Relaxed structures: Pnma Co2Si(101) on I41/amd ScVO4(101)

3 cells of Co2Si(101) on 3 of ScVO4(101), with [1-1-1] along [10-1]; the film is strained by +1.5% and −1.7% in the plane and +0.3% along its normal. The learned potential PET-MAD placed the film on the substrate, for up to three pairs of terminations. DFT then relaxed up to 6 Å on each side of the interface, with the rest of the substrate held and the rest of the film rigid, and the same atoms of each slab alone.

The interface (72 Co, 96 O, 24 Sc, 36 Si and 24 V atoms), relaxed in r2SCAN+rVV10:
252
Lattice="7.3299 5.4402 0 -9.7215 5.4402 0 0 0 43.2" pbc="T T F"
O -0.116 2.417 7.143
O -7.45 4.631 7.146
O -1.766 4.631 7.146
O 3.918 4.631 7.146
O -4.153 7.858 7.143
O 1.531 7.858 7.143
Sc 1.305 0.971 7.388
Sc -2.733 6.411 7.388
Sc 2.951 6.411 7.388
O -4.448 5.14 7.657
O 1.235 5.14 7.657
O 6.919 5.14 7.657
O -2.812 2.129 7.841
O -6.85 7.569 7.841
O -1.166 7.569 7.841
V -1.431 3.157 7.911
V 4.252 3.157 7.911
V 0.215 8.597 7.911
V -4.346 5.213 9.303
V 1.338 5.213 9.303
V 7.021 5.213 9.303
O 1.099 0.815 9.394
O -2.939 6.256 9.394
O 2.745 6.256 9.394
O -1.292 3.26 9.642
O 4.392 3.26 9.642
O 0.354 8.7 9.642
O -4.168 3.7 10.055
O 1.516 3.7 10.055
O -5.741 5.824 10.057
O -0.058 5.824 10.057
O 5.626 5.824 10.057
O -2.522 9.14 10.055
Sc -3.075 1.938 10.368
Sc 2.608 1.938 10.368
Sc -1.429 7.378 10.368
Sc -6.004 3.981 11.47
Sc -0.32 3.982 11.47
Sc 5.363 3.982 11.47
O 0.699 2.161 11.841
O -7.452 5.482 11.841
O -1.768 5.482 11.841
O 3.916 5.482 11.841
O -3.339 7.601 11.841
O 2.345 7.601 11.841
O -2.133 2.635 12.071
O 3.551 2.635 12.071
O -0.487 8.075 12.071
V 0.901 0.668 12.624
O -4.505 5.093 12.558
O 1.179 5.093 12.558
O 6.862 5.093 12.558
V -3.137 6.109 12.624
V 2.547 6.109 12.624
V -1.941 2.778 13.759
V 3.743 2.778 13.759
O -6.257 3.793 13.825
O -0.573 3.793 13.825
O 5.111 3.793 13.825
V -0.295 8.218 13.759
O 1.092 0.811 14.312
O -2.945 6.251 14.312
O 2.739 6.251 14.312
O -1.75 1.29 14.57
O -3.309 3.392 14.57
O 2.374 3.392 14.57
O -5.787 6.731 14.57
O -0.103 6.731 14.57
O -1.663 8.832 14.57
Sc -4.783 4.887 14.894
Sc 0.901 4.887 14.894
Sc 6.584 4.887 14.894
Sc 2.096 1.556 16.029
Sc -1.941 6.996 16.029
Sc 3.743 6.996 16.029
O -5.061 3.051 16.353
O 0.623 3.051 16.353
O -6.621 5.152 16.353
O -0.937 5.152 16.353
O 4.747 5.153 16.353
O -3.415 8.491 16.353
O 0.259 0.192 16.611
O -3.779 5.632 16.611
O 1.905 5.632 16.611
O -2.114 2.65 17.098
O 3.57 2.65 17.098
O -0.468 8.09 17.098
V -6.429 3.665 17.164
V -0.745 3.665 17.164
V 4.938 3.665 17.164
V 0.45 0.334 18.299
V -3.587 5.774 18.299
V 2.096 5.774 18.299
O 1.818 1.35 18.365
O -2.219 6.79 18.365
O 3.465 6.79 18.365
O 5.123 3.81 18.841
O -6.26 3.788 18.867
O -0.625 3.776 18.88
O -0.911 0.986 19.055
O -3.405 4.285 19.114
O 2.277 4.272 19.064
O -4.968 6.375 19.077
O 0.687 6.354 19.078
O -1.787 9.706 19.103
Sc -6.426 7.872 19.419
Sc -2.373 2.459 19.502
Sc -0.766 7.884 19.453
Sc 0.438 4.548 20.445
Sc -5.239 4.587 20.549
Sc -3.581 9.934 20.538
O -6.72 6.076 20.846
O 4.638 6.063 20.757
O 1.48 2.797 20.907
O -4.167 2.776 20.997
O -0.981 5.989 21.011
O -2.477 8.157 21.041
O -5.28 8.476 21.091
O 0.232 8.512 21.213
O -1.26 3.185 21.42
O 0.248 0.253 21.485
O 1.882 5.666 21.526
V 1.62 1.261 21.649
O -3.729 5.71 21.586
V 3.319 6.645 21.655
V -2.302 6.651 21.857
O 5.722 4.568 22.735
V 4.502 3.346 22.765
O -5.704 4.486 22.778
V 0.395 8.729 22.878
V -1.341 3.326 23.139
O 1.656 1.26 23.327
O 2.952 3.72 23.255
O 3.6 6.507 23.346
O -0.089 4.429 23.644
Sc 1.796 5.298 23.619
O -2.199 6.577 23.586
O -1.074 9.224 23.626
O -2.872 3.914 23.671
Sc -4.196 5.491 23.653
O 0.868 7.2 23.67
O -4.711 7.438 23.71
Sc -2.387 10.876 23.681
O -1.207 1.784 24.075
Co 4.581 6.184 24.922
Si 0.722 7.183 25.448
Co -4.126 7.974 25.431
Co -3.061 4.168 25.545
Co -2.047 6.516 25.531
Co -0.036 4.845 25.617
Co -0.874 8.913 25.566
Co -1.254 2.512 25.88
Si 1.743 3.414 25.901
Si -7.038 5.341 25.861
Co 0.933 1.292 26.057
Si 4.244 4.215 26.147
Co -3.21 10.145 26.077
Co -5.571 3.703 26.2
Co 2.369 5.626 26.184
Co -6.308 7.388 26.279
Si -3.668 2.203 26.368
Si -4.247 5.908 26.497
Si -2.445 8.245 27.117
Si -1.624 4.624 27.194
Si -0.848 0.975 27.432
Co -0.43 6.8 27.423
Co 0.322 3.178 27.641
Co -8.582 4.903 27.628
Co 4.258 5.88 27.794
Co -3.885 4.104 27.881
Co -4.646 7.814 27.874
Co 2.88 3.744 27.954
Co -5.995 5.542 27.967
Co 2.105 7.363 27.977
Si 2.01 1.614 28.127
Si 1.193 5.272 28.121
Si 0.443 8.88 28.096
Co -1.935 2.674 28.409
Co -2.673 6.302 28.351
Co -3.454 9.875 28.569
Co -1.475 8.428 29.234
Co -0.695 4.844 29.271
Co 0.16 1.212 29.376
Si -3.789 2.233 29.662
Si 4.342 4.048 29.652
Si -4.535 5.878 29.652
Co 1.329 3.389 29.836
Co -5.439 3.785 29.829
Co -7.571 5.173 29.829
Co 2.69 5.581 29.812
Co 0.52 7 29.8
Co -6.23 7.391 29.812
Co -2.935 4.319 30.117
Co 5.186 6.147 30.105
Co -3.726 7.95 30.139
Si -0.896 2.9 30.441
Si -1.699 6.507 30.439
Si -2.421 10.125 30.497
Si 1.715 1.557 31.22
Si 0.918 5.184 31.22
Si 0.121 8.811 31.22
Co 3.002 3.747 31.563
Co -5.922 5.561 31.563
Co 2.205 7.374 31.563
Co -0.494 1.068 31.839
Co -1.291 4.694 31.839
Co -2.088 8.321 31.839
Co -2.618 2.495 31.902
Co 5.51 4.308 31.902
Co -3.415 6.122 31.902
Si -4.274 4.028 32.027
Si 3.853 5.841 32.027
Si -5.072 7.654 32.027
Co 0.705 3.235 32.342
Co -8.22 5.048 32.342
Co -0.093 6.861 32.342
Co -6.153 3.609 33.219
Co 1.974 5.422 33.219
Co -6.95 7.236 33.219
Si -1.157 2.82 33.633
Si -1.954 6.447 33.633
Si -2.751 10.074 33.633
Co 3.954 3.959 33.814
Co -2.829 4.351 33.761
Co -4.971 5.772 33.814
Co 5.298 6.165 33.761
Co 3.156 7.586 33.814
Co -3.626 7.978 33.761
Co 0.506 1.287 34.029
Co -0.291 4.914 34.029
Co -1.088 8.541 34.029
Si 1.697 3.458 34.329
Si -7.227 5.272 34.329
Si 0.9 7.085 34.329
Si -4.369 4.005 35.406
Si 3.758 5.819 35.406
Si -5.166 7.632 35.406
Co -2.52 2.516 35.541
Co 5.607 4.33 35.541
Co -3.317 6.143 35.541
Co 2.184 1.666 35.697
Co 1.387 5.293 35.697
Co 0.59 8.92 35.697
Co -0.003 3.075 35.765
Co -0.8 6.702 35.765
Co -1.598 10.329 35.765
Si -0.844 0.987 35.908
Si -1.641 4.614 35.908
Si -2.438 8.241 35.908
Co 3.08 3.765 36.077
Co -5.844 5.579 36.077
Co 2.283 7.392 36.077

The strained slab of Pnma Co2Si(101) alone (72 Co and 36 Si atoms), relaxed in r2SCAN+rVV10:
108
Lattice="7.3299 5.4402 0 -9.7215 5.4402 0 0 0 24" pbc="T T F"
Si 1.712 3.465 6.838
Co -3.018 4.31 6.757
Si -7.213 5.278 6.838
Co 5.109 6.124 6.757
Si 0.914 7.092 6.838
Co -3.815 7.937 6.757
Co 0.859 1.374 7.094
Co -1.345 2.78 7.132
Co 0.062 5.001 7.094
Co -2.142 6.407 7.132
Co -0.735 8.628 7.094
Co -2.94 10.033 7.132
Si -3.761 2.242 7.343
Co -5.574 3.739 7.3
Si 4.365 4.056 7.342
Co 2.553 5.553 7.3
Si -4.558 5.869 7.342
Co -6.371 7.366 7.3
Si -0.857 0.987 8.509
Si -1.655 4.614 8.509
Si -2.452 8.24 8.509
Co 0.336 3.157 8.779
Co -8.589 4.971 8.779
Co -0.461 6.784 8.779
Co -3.921 4.11 9.021
Co 4.206 5.924 9.021
Co -4.718 7.737 9.021
Co 2.889 3.723 9.077
Co -6.035 5.536 9.077
Co 2.092 7.35 9.077
Si 2.012 1.627 9.205
Si 1.215 5.254 9.205
Si 0.418 8.88 9.205
Co -1.921 2.653 9.623
Co -2.718 6.279 9.623
Co -3.515 9.906 9.623
Co 0.148 1.211 10.488
Co -0.649 4.838 10.488
Co -1.446 8.465 10.488
Si -3.805 2.23 10.795
Si 4.322 4.044 10.795
Si -4.602 5.857 10.795
Co 1.34 3.377 10.979
Co -5.461 3.765 10.955
Co -7.584 5.19 10.979
Co 2.666 5.578 10.955
Co 0.543 7.003 10.979
Co -6.258 7.391 10.955
Co -2.956 4.321 11.282
Co 5.171 6.134 11.282
Co -3.754 7.948 11.282
Si -0.885 2.884 11.62
Si -1.682 6.51 11.62
Si -2.479 10.137 11.62
Si 1.705 1.556 12.376
Si 0.908 5.183 12.376
Si 0.111 8.81 12.376
Co 2.993 3.746 12.72
Co -5.932 5.56 12.72
Co 2.196 7.373 12.72
Co -0.503 1.067 12.995
Co -1.301 4.694 12.995
Co -2.098 8.32 12.995
Co -2.627 2.494 13.058
Co 5.5 4.307 13.058
Co -3.424 6.121 13.058
Si -4.284 4.027 13.184
Si 3.843 5.84 13.184
Si -5.081 7.654 13.184
Co 0.695 3.234 13.498
Co -8.229 5.047 13.498
Co -0.102 6.86 13.498
Co -6.163 3.608 14.376
Co 1.964 5.421 14.376
Co -6.96 7.235 14.376
Si -1.166 2.819 14.789
Si -1.964 6.446 14.789
Si -2.761 10.073 14.789
Co -2.838 4.35 14.917
Co 5.289 6.164 14.917
Co -3.636 7.977 14.917
Co 3.944 3.958 14.97
Co -4.98 5.772 14.97
Co 3.147 7.585 14.97
Co 0.496 1.286 15.186
Co -0.301 4.913 15.186
Co -1.098 8.54 15.186
Si 1.688 3.458 15.485
Si -7.237 5.271 15.485
Si 0.89 7.084 15.485
Si -4.379 4.004 16.562
Si 3.748 5.818 16.562
Si -5.176 7.631 16.562
Co -2.53 2.515 16.697
Co 5.597 4.329 16.697
Co -3.327 6.142 16.697
Co 2.175 1.665 16.853
Co -0.013 3.074 16.921
Co 1.378 5.292 16.853
Co -0.81 6.701 16.921
Co 0.58 8.919 16.853
Co -1.607 10.328 16.921
Si -0.853 0.986 17.064
Si -1.651 4.613 17.064
Si -2.448 8.24 17.064
Co 3.07 3.764 17.233
Co -5.854 5.578 17.233
Co 2.273 7.391 17.233

The interface (72 Co, 96 O, 24 Sc, 36 Si and 24 V atoms), relaxed in r2SCAN+rVV10:
252
Lattice="7.3299 5.4402 0 -9.7215 5.4402 0 0 0 43.2" pbc="T T F"
O -0.116 2.417 7.036
O -7.45 4.631 7.039
O -1.766 4.631 7.039
O 3.918 4.631 7.039
O -4.153 7.858 7.036
O 1.531 7.858 7.036
Sc 1.305 0.971 7.281
Sc -2.733 6.411 7.281
Sc 2.951 6.411 7.281
O -4.448 5.14 7.55
O 1.235 5.14 7.55
O 6.919 5.14 7.55
O -2.812 2.129 7.734
O -6.85 7.569 7.734
O -1.166 7.569 7.734
V -1.431 3.157 7.804
V 4.252 3.157 7.804
V 0.215 8.597 7.804
V -4.346 5.213 9.196
V 1.338 5.213 9.196
V 7.021 5.213 9.196
O 1.099 0.815 9.287
O -2.939 6.256 9.287
O 2.745 6.256 9.287
O -1.292 3.26 9.535
O 4.392 3.26 9.535
O 0.354 8.7 9.535
O -4.168 3.7 9.948
O 1.516 3.7 9.948
O -5.741 5.824 9.95
O -0.058 5.824 9.95
O 5.626 5.824 9.95
O -2.522 9.14 9.948
Sc -3.075 1.938 10.261
Sc 2.608 1.938 10.261
Sc -1.429 7.378 10.261
Sc -6.004 3.981 11.363
Sc -0.32 3.982 11.363
Sc 5.363 3.982 11.363
O 0.699 2.161 11.734
O -7.452 5.482 11.734
O -1.768 5.482 11.734
O 3.916 5.482 11.734
O -3.339 7.601 11.734
O 2.345 7.601 11.734
O -2.133 2.635 11.964
O 3.551 2.635 11.964
O -0.487 8.075 11.964
V 0.901 0.668 12.517
O -4.505 5.093 12.451
O 1.179 5.093 12.451
O 6.862 5.093 12.451
V -3.137 6.109 12.517
V 2.547 6.109 12.517
V -1.941 2.778 13.652
V 3.743 2.778 13.652
O -6.257 3.793 13.718
O -0.573 3.793 13.718
O 5.111 3.793 13.718
V -0.295 8.218 13.652
O 1.092 0.811 14.205
O -2.945 6.251 14.205
O 2.739 6.251 14.205
O -1.75 1.29 14.463
O -3.309 3.392 14.463
O 2.374 3.392 14.463
O -5.787 6.731 14.463
O -0.103 6.731 14.463
O -1.663 8.832 14.463
Sc -4.783 4.887 14.787
Sc 0.901 4.887 14.787
Sc 6.584 4.887 14.787
Sc 2.096 1.556 15.922
Sc -1.941 6.996 15.922
Sc 3.743 6.996 15.922
O -5.061 3.051 16.246
O 0.623 3.051 16.246
O -6.621 5.152 16.246
O -0.937 5.152 16.246
O 4.747 5.153 16.246
O -3.415 8.491 16.246
O 0.259 0.192 16.504
O -3.779 5.632 16.504
O 1.905 5.632 16.504
O -2.114 2.65 16.991
O 3.57 2.65 16.991
O -0.468 8.09 16.991
V -6.429 3.665 17.057
V -0.745 3.665 17.057
V 4.938 3.665 17.057
V 0.45 0.334 18.192
V -3.587 5.774 18.192
V 2.096 5.774 18.192
O 1.818 1.35 18.258
O -2.219 6.79 18.258
O 3.465 6.79 18.258
O -0.595 3.784 18.749
O -6.314 3.769 18.795
O -4.623 9.209 18.771
O -0.911 0.959 18.975
O -3.411 4.285 18.978
O 2.279 4.277 18.965
O -4.965 6.39 18.969
O 0.707 6.387 18.965
O -1.778 9.714 19.009
Sc -2.4 2.437 19.29
Sc 3.27 2.448 19.324
Sc -0.756 7.862 19.372
Sc 0.389 4.522 20.422
Sc -5.19 4.622 20.372
Sc 6.141 4.573 20.434
O -4.264 2.748 20.704
O 1.394 2.719 20.721
O -1.107 5.988 20.68
O 4.649 6.043 20.66
O -6.688 6.077 20.706
O -2.605 8.201 20.929
O -1.491 3.135 21.089
O 4.061 3.179 21.228
O -3.732 5.737 21.422
O 1.845 5.66 21.381
V 3.26 6.664 21.436
O 0.013 8.217 21.445
V 1.674 1.253 21.543
O -9.404 5.624 21.462
V -2.3 6.687 21.665
O -5.581 4.397 22.511
O 0.068 4.386 22.722
O 5.719 4.504 22.718
V -1.308 3.345 22.758
V 4.365 3.465 22.854
V 0.5 8.718 22.982
O 3.406 6.728 23.079
O 1.834 1.418 23.194
Sc -4.143 5.423 23.426
O -2.125 6.436 23.373
O -0.949 1.887 23.547
Sc 1.618 5.524 23.484
Sc 0.056 0.06 23.575
O -2.87 3.782 23.606
O -4.721 7.433 23.675
O 3.048 4.101 23.844
O -0.717 9.621 23.782
O 1.007 7.438 24.169
Si -3.318 3.482 25.252
Co -2.05 6.129 25.308
Si -4.217 7.365 25.377
Co -1.115 2.061 25.461
Si 4.933 5.406 25.496
Co -7.768 4.517 25.666
Co 0.495 6.411 25.744
Co 1.84 8.499 25.728
Co 2.765 4.76 25.784
Co -2.971 9.463 25.789
Co 1.317 2.735 25.89
Si -0.338 4.335 25.928
Co -6.362 6.791 25.954
Si 0.482 0.651 26.226
Si -1.176 7.939 26.173
Co -4.208 5.299 26.282
Co 3.933 7.098 26.451
Co 4.661 3.477 26.646
Co -2.198 3.858 27.139
Si -6.17 4.839 27.282
Co -3.045 7.461 27.337
Co 5.928 5.682 27.436
Si 1.959 6.691 27.424
Si 2.7 3.05 27.608
Co 1.087 4.628 27.702
Co -1.03 6.028 27.675
Co -0.201 2.416 27.76
Co 0.348 8.247 27.802
Co -1.761 9.658 27.804
Co -7.773 6.368 27.882
Co -4.518 3.364 28.003
Co 3.577 5.179 28.081
Co -5.314 6.888 28.081
Si -2.43 1.965 28.438
Si -3.249 5.477 28.368
Si -3.945 9.16 28.541
Si -0.644 4.226 29.128
Si 0.144 0.591 29.199
Si -1.43 7.809 29.152
Co 1.413 2.794 29.516
Co -7.475 4.564 29.515
Co 0.629 6.378 29.466
Co 3.929 3.311 29.802
Co -2.851 3.732 29.791
Co -4.974 5.118 29.831
Co 5.251 5.545 29.836
Co 3.136 6.971 29.815
Co -3.649 7.299 29.813
Si 2.274 4.869 29.985
Si -6.648 6.66 30.006
Si 1.48 8.475 29.971
Co -0.863 2.28 30.325
Co -1.644 5.877 30.321
Co -2.431 9.501 30.341
Co 0.366 4.432 31.2
Co -8.558 6.245 31.2
Co -0.431 8.058 31.2
Si -2.743 1.833 31.562
Si -3.54 5.46 31.562
Si -4.337 9.087 31.562
Co 2.386 2.977 31.735
Co -4.4 3.367 31.713
Co -6.538 4.791 31.735
Co 3.727 5.18 31.713
Co 1.589 6.604 31.735
Co -5.197 6.994 31.713
Co -1.895 3.923 32.024
Co 6.232 5.736 32.024
Co -2.693 7.549 32.024
Si 0.19 2.49 32.35
Si -0.607 6.116 32.35
Si -1.404 9.743 32.35
Si 1.96 4.784 33.095
Si -6.964 6.598 33.095
Si 1.163 8.411 33.095
Co 4.043 3.349 33.477
Co -4.882 5.162 33.477
Co 3.245 6.976 33.477
Co 0.537 0.664 33.755
Co -1.55 2.099 33.767
Co -0.261 4.29 33.755
Co -2.347 5.726 33.767
Co -1.058 7.917 33.755
Co -3.144 9.353 33.767
Si -3.239 3.625 33.926
Si 4.888 5.439 33.926
Si -4.037 7.252 33.926
Co 1.701 2.825 34.231
Co -7.224 4.638 34.231
Co 0.904 6.451 34.231
Co -5.141 3.202 35.107
Co 2.986 5.016 35.107
Co -5.938 6.829 35.107
Co -3.089 1.754 35.592
Si -0.163 2.41 35.623
Co -1.789 3.952 35.582
Co -3.886 5.381 35.592
Co 6.338 5.766 35.582
Si -0.96 6.037 35.623
Co -2.586 7.579 35.582
Co -4.683 9.008 35.592
Si -1.757 9.664 35.623
Co 0.779 4.519 35.885
Co -8.145 6.332 35.885
Co -0.018 8.146 35.885
Si 2.809 3.075 36.174
Si -6.116 4.888 36.174
Si 2.012 6.702 36.174

The strained slab of Pnma Co2Si(101) alone (72 Co and 36 Si atoms), relaxed in r2SCAN+rVV10:
108
Lattice="7.3299 5.4402 0 -9.7215 5.4402 0 0 0 24" pbc="T T F"
Si -3.257 3.625 6.58
Si 4.872 5.439 6.58
Si -4.053 7.253 6.58
Co -1.205 2.184 6.87
Co -2.001 5.811 6.87
Co -2.799 9.438 6.87
Si 0.545 0.67 7.069
Si -0.251 4.297 7.069
Si -1.049 7.924 7.069
Co 1.382 2.756 7.174
Co -5.499 3.128 7.153
Co -7.542 4.569 7.174
Co 2.629 4.942 7.154
Co 0.586 6.383 7.174
Co -6.296 6.755 7.153
Co 4.716 3.504 7.648
Co -4.209 5.317 7.647
Co 3.918 7.13 7.647
Co -2.136 3.876 8.534
Co 5.991 5.69 8.534
Co -2.934 7.503 8.534
Si 2.807 3.076 8.822
Si -6.117 4.889 8.822
Si 2.01 6.702 8.823
Co -0.18 2.41 8.995
Co 1.118 4.603 9.009
Co -0.977 6.037 8.995
Co -7.806 6.416 9.009
Co 0.321 8.229 9.009
Co -1.775 9.663 8.995
Co -4.465 3.353 9.284
Co 3.663 5.167 9.285
Co -5.262 6.98 9.285
Si -2.403 1.914 9.655
Si -3.2 5.541 9.655
Si -3.997 9.168 9.655
Si 0.169 0.585 10.399
Si -0.628 4.212 10.399
Si -1.426 7.839 10.399
Co 1.438 2.772 10.733
Co -7.486 4.585 10.733
Co 0.641 6.399 10.733
Co 3.956 3.33 11.047
Co -2.829 3.722 11.039
Co -4.968 5.143 11.047
Co 5.298 5.535 11.039
Co 3.159 6.957 11.047
Co -3.626 7.348 11.039
Si 2.293 4.863 11.208
Si -6.631 6.676 11.208
Si 1.496 8.49 11.208
Co -0.836 2.264 11.569
Co -1.633 5.891 11.569
Co -2.43 9.517 11.569
Co 0.388 4.439 12.43
Co -8.536 6.253 12.43
Co -0.409 8.066 12.43
Si -2.721 1.841 12.792
Si -3.518 5.468 12.792
Si -4.315 9.094 12.792
Co -4.378 3.375 12.944
Co 3.75 5.188 12.944
Co -5.175 7.002 12.944
Co 2.408 2.985 12.966
Co -6.516 4.798 12.966
Co 1.611 6.612 12.966
Co -1.873 3.93 13.254
Co 6.254 5.744 13.254
Co -2.67 7.557 13.254
Si 0.212 2.497 13.581
Si -0.585 6.124 13.581
Si -1.382 9.751 13.581
Si 1.982 4.792 14.325
Si -6.942 6.605 14.325
Si 1.185 8.419 14.325
Co 4.065 3.356 14.707
Co -4.859 5.17 14.707
Co 3.268 6.983 14.707
Co 0.559 0.671 14.986
Co -1.528 2.107 14.997
Co -0.238 4.298 14.986
Co -2.325 5.734 14.997
Co -1.036 7.925 14.986
Co -3.122 9.361 14.997
Si -3.217 3.633 15.156
Si 4.91 5.447 15.156
Si -4.014 7.26 15.156
Co 1.723 2.832 15.461
Co -7.201 4.646 15.461
Co 0.926 6.459 15.461
Co -5.119 3.21 16.337
Co 3.009 5.024 16.337
Co -5.916 6.837 16.337
Co -3.066 1.762 16.822
Co -1.766 3.96 16.813
Co -3.863 5.389 16.822
Co 6.361 5.774 16.813
Co -2.563 7.587 16.813
Co -4.661 9.015 16.822
Si -0.14 2.418 16.853
Si -0.938 6.045 16.853
Si -1.735 9.671 16.853
Co 0.802 4.527 17.115
Co -8.123 6.34 17.115
Co 0.004 8.154 17.115
Si 2.831 3.083 17.404
Si -6.093 4.896 17.404
Si 2.034 6.709 17.404
